Relaxed structures: Ta2S3

The outermost plane of Ta on both faces of a (110) film of Ta2S3 was replaced by V, Nb or Mo. The film has 40 atoms in its cell. They relaxed, at the in-plane lattice that an earlier step gave it.

A (110) film of Ta2S3, about 11 Å thick, relaxed in PBEsol:
40
Lattice="8.7374 -0.0082 0 -1.34 6.8478 0 0 0 24.0818" pbc="T T F"
Ta 3.508 4.853 6.747
S 5.204 3.38 6.84
S 5.816 0.083 7.066
Ta 1.036 1.258 7.088
S -1.016 5.975 7.3
S 8.107 2.703 7.747
S 2.949 1.228 8.418
S 1.845 4.614 8.359
Ta 7.724 0.526 8.778
Ta 4.005 3.51 8.966
Ta 3.361 6.313 9.251
Ta 1.025 2.506 9.592
S 5.752 1.716 9.936
S 5.469 5.221 9.908
S -0.541 4.131 10.588
S 0.43 0.447 10.689
S 2.973 2.831 11.236
S 1.923 6.165 11.224
Ta 7.667 2.078 11.727
Ta 4.023 5.124 11.916
Ta 4.709 1.001 12.166
Ta 1.064 4.047 12.355
S 5.759 3.293 12.846
S 5.469 6.807 12.857
S -0.436 5.686 13.393
S 0.535 2.002 13.494
S 2.98 4.408 14.146
S 3.262 0.904 14.174
Ta 7.706 3.619 14.49
Ta 4.031 6.659 14.831
Ta 4.727 2.615 15.115
Ta 1.008 5.599 15.304
S 6.887 1.51 15.723
S 5.783 4.896 15.663
S 0.625 3.422 16.335
S 1.01 0.158 16.782
Ta 7.695 4.867 16.994
S 2.915 6.042 17.016
S 3.528 2.745 17.242
Ta 5.224 1.272 17.335

A (110) film of Ta2S3, about 11 Å thick, with V for the outermost Ta, relaxed in PBEsol:
40
Lattice="8.7374 -0.0082 0 -1.34 6.8478 0 0 0 23.5882" pbc="T T F"
S 5.172 3.474 6.629
V 3.562 4.897 6.638
S 5.825 0.048 6.839
Ta 1.037 1.169 6.843
S -1.023 5.894 7.112
S 8.124 2.655 7.46
S 1.896 4.601 8.072
S 2.962 1.217 8.161
Ta 7.73 0.499 8.528
Ta 4.016 3.507 8.712
Ta 3.375 6.309 8.996
Ta 1.047 2.493 9.313
S 5.765 1.719 9.692
S 5.472 5.212 9.685
S -0.526 4.116 10.313
S 0.432 0.456 10.451
S 2.974 2.831 10.986
S 1.923 6.161 10.966
Ta 7.675 2.083 11.493
Ta 4.017 5.128 11.678
Ta 4.715 0.997 11.91
Ta 1.056 4.042 12.095
S 5.758 3.294 12.603
S 5.469 6.812 12.622
S -0.438 5.677 13.137
S 0.52 2.017 13.275
S 3.26 0.913 13.903
S 2.967 4.406 13.896
Ta 7.685 3.632 14.276
Ta 4.016 6.663 14.592
Ta 4.716 2.618 14.876
Ta 1.001 5.625 15.061
S 5.77 4.908 15.427
S 6.836 1.524 15.517
S 0.608 3.47 16.128
S 1.017 0.238 16.476
Ta 7.695 4.956 16.745
S 2.907 6.076 16.749
V 5.17 1.228 16.95
S 3.559 2.651 16.959

A (110) film of Ta2S3, about 11 Å thick, with Nb for the outermost Ta, relaxed in PBEsol:
40
Lattice="8.7374 -0.0082 0 -1.34 6.8478 0 0 0 23.5882" pbc="T T F"
Nb 3.493 4.86 6.472
S 5.223 3.411 6.632
S 5.822 0.089 6.83
Ta 1.028 1.231 6.843
S -1.025 5.947 7.058
S 8.111 2.69 7.499
S 1.853 4.604 8.117
S 2.947 1.221 8.162
Ta 7.724 0.513 8.527
Ta 4.002 3.505 8.7
Ta 3.362 6.303 8.985
Ta 1.031 2.497 9.343
S 5.749 1.711 9.694
S 5.464 5.212 9.658
S -0.542 4.123 10.334
S 0.422 0.445 10.448
S 2.977 2.832 10.984
S 1.925 6.171 10.969
Ta 7.667 2.08 11.494
Ta 4.02 5.125 11.665
Ta 4.711 1 11.923
Ta 1.064 4.045 12.094
S 5.754 3.293 12.604
S 5.467 6.801 12.619
S -0.427 5.687 13.14
S 0.536 2.01 13.254
S 3.268 0.913 13.93
S 2.983 4.414 13.894
Ta 7.701 3.627 14.246
Ta 4.029 6.67 14.604
Ta 4.729 2.619 14.888
Ta 1.008 5.612 15.061
S 5.784 4.904 15.426
S 6.879 1.52 15.472
S 0.62 3.435 16.09
S 1.019 0.185 16.531
Ta 7.704 4.893 16.745
S 2.91 6.035 16.758
S 3.509 2.713 16.956
Nb 5.239 1.264 17.116

A (110) film of Ta2S3, about 11 Å thick, with Mo for the outermost Ta, spin-polarized, relaxed in PBEsol:
40
Lattice="8.7374 -0.0082 0 -1.34 6.8478 0 0 0 23.5882" pbc="T T F"
S 5.178 3.372 6.634
Mo 3.505 4.824 6.563
S 5.799 0.051 6.81
Ta 1.052 1.276 6.818
S -0.987 5.976 7.034
S 8.093 2.686 7.475
S 1.856 4.601 8.146
S 2.953 1.208 8.179
Ta 7.731 0.5 8.492
Ta 4.002 3.476 8.714
Ta 3.361 6.286 8.991
Ta 1.026 2.481 9.309
S 5.756 1.699 9.696
S 5.471 5.203 9.653
S -0.535 4.11 10.331
S 0.413 0.432 10.43
S 2.963 2.83 10.992
S 1.924 6.181 10.971
Ta 7.674 2.067 11.482
Ta 4.019 5.124 11.653
Ta 4.713 1.001 11.935
Ta 1.057 4.058 12.106
S 5.769 3.294 12.596
S 5.468 6.791 12.617
S -0.419 5.701 13.158
S 0.529 2.022 13.258
S 3.261 0.921 13.935
S 2.976 4.425 13.892
Ta 7.706 3.643 14.279
Ta 4.03 6.686 14.597
Ta 4.73 2.648 14.875
Ta 1 5.625 15.096
S 6.875 1.523 15.443
S 5.779 4.917 15.409
S 0.639 3.439 16.113
S 0.982 0.157 16.554
Ta 7.679 4.849 16.77
S 2.932 6.073 16.778
Mo 5.227 1.301 17.025
S 3.554 2.753 16.954
